Relaxed crystal structures

GdB12 (Fm-3m), relaxed in r2SCAN:
{"group": "Fm-3m", "cell": {"a": 7.509}, "sites": [["Gd", "4a", 0, 0, 0], ["B", "48i", 0.5, 0.1688, 0.1688]]}

Gd3Al2 (P42/mnm), relaxed in r2SCAN:
{"group": "P4_2/mnm", "cell": {"a": 8.37, "c": 7.573}, "sites": [["Gd", "4f", 0.3507, 0.3507, 0], ["Gd", "4g", 0.2113, 0.7887, 0], ["Gd", "4d", 0, 0.5, 0.25], ["Al", "8j", 0.1158, 0.1158, 0.1872]]}

Gd5Ga3 (I4/mcm), relaxed in r2SCAN:
{"group": "I4/mcm", "cell": {"a": 7.62, "c": 14.56}, "sites": [["Gd", "4c", 0, 0, 0], ["Gd", "16l", 0.1711, 0.6711, 0.1497], ["Ga", "4a", 0, 0, 0.25], ["Ga", "8h", 0.3817, 0.8817, 0]]}

GdYSc4Al4 (P-4n2), relaxed in r2SCAN:
{"group": "P-4n2", "cell": {"a": 7.991, "c": 7.112}, "sites": [["Gd", "2a", 0, 0, 0], ["Y", "2b", 0, 0, 0.5], ["Sc", "4g", 0.3504, 0.8504, 0.25], ["Sc", "4f", 0.2038, 0.2962, 0.25], ["Al", "8i", 0.1176, 0.6211, 0.4483]]}

GdSc2GaAl (P42nm), relaxed in r2SCAN:
{"group": "P4_2nm", "cell": {"a": 7.963, "c": 7.051}, "sites": [["Sc", "4c", 0.3523, 0.3523, 0.003], ["Sc", "4c", 0.2951, 0.2951, 0.5], ["Gd", "4b", 0, 0.5, 0.2561], ["Al", "4c", 0.1188, 0.1188, 0.1957], ["Ga", "4c", 0.1196, 0.1196, 0.8021]]}

GdYSc4Al4 (P-421m), relaxed in r2SCAN:
{"group": "P-42_1m", "cell": {"a": 7.99, "c": 7.114}, "sites": [["Gd", "2a", 0, 0, 0], ["Y", "2b", 0, 0, 0.5], ["Sc", "4e", 0.3505, 0.8505, 0.7505], ["Sc", "4e", 0.2961, 0.7961, 0.2498], ["Al", "4e", 0.1189, 0.6189, 0.9475], ["Al", "4e", 0.12, 0.62, 0.5513]]}
